Relaxed point defects in Ir2Ga2Ge (Pbcn)

Each is one defect in a periodic cell, named by the atoms that it adds and removes. Nearby atoms may have rearranged, and its site needn't be the most stable one. Unless it was free, the lattice is the bulk crystal's, which may come from another functional.

One interstitial H atom (Ga16Ge8HIr16), relaxed in r2SCAN with the lattice free:
41
Lattice="-0.0171 -0.0112 -5.7843 0.0188 -9.3938 -0.0184 -11.4396 0.0225 -0.0335" pbc="T T T"
Ga -4.883 -6.65 -5.487
Ga -0.866 -1.952 -5.492
Ga -7.727 -5.279 -5.374
Ga -9.395 -0.589 -5.302
Ge -1.486 -5.744 -5.221
Ge -4.218 -0.998 -5.203
Ir -11.429 -8.958 -4.409
Ir -8.647 -7.565 -4.417
Ir -8.591 -2.959 -4.4
Ir -5.741 -8.729 -4.346
Ir -2.835 -7.614 -4.279
Ir -5.733 -4.3 -4.328
Ir -0.03 -4.02 -4.326
Ir -2.91 -2.892 -4.252
H -10.422 -7.501 -4.186
Ge -9.748 -5.433 -3.45
Ge -7.18 -1.112 -3.463
Ga -3.698 -5.277 -3.367
Ga -2.028 -0.577 -3.345
Ga -6.555 -6.634 -3.205
Ga -10.63 -1.925 -3.204
Ga -0.866 -7.4 -2.63
Ga -4.871 -2.732 -2.578
Ga -9.296 -8.838 -2.417
Ga -7.685 -4.051 -2.391
Ge -4.22 -8.333 -2.329
Ge -1.555 -3.688 -2.316
Ir -8.531 -6.477 -1.541
Ir 0.003 -5.337 -1.468
Ir -8.608 -1.767 -1.513
Ir -11.44 -0.34 -1.484
Ir -2.887 -6.445 -1.376
Ir -5.698 -5.077 -1.444
Ir -2.829 -1.762 -1.361
Ir -5.727 -0.646 -1.434
Ge -7.192 -8.323 -0.569
Ge -10.005 -3.577 -0.598
Ga -2.025 -8.787 -0.49
Ga -10.624 -7.456 -0.511
Ga -3.692 -4.084 -0.438
Ga -6.545 -2.715 -0.274
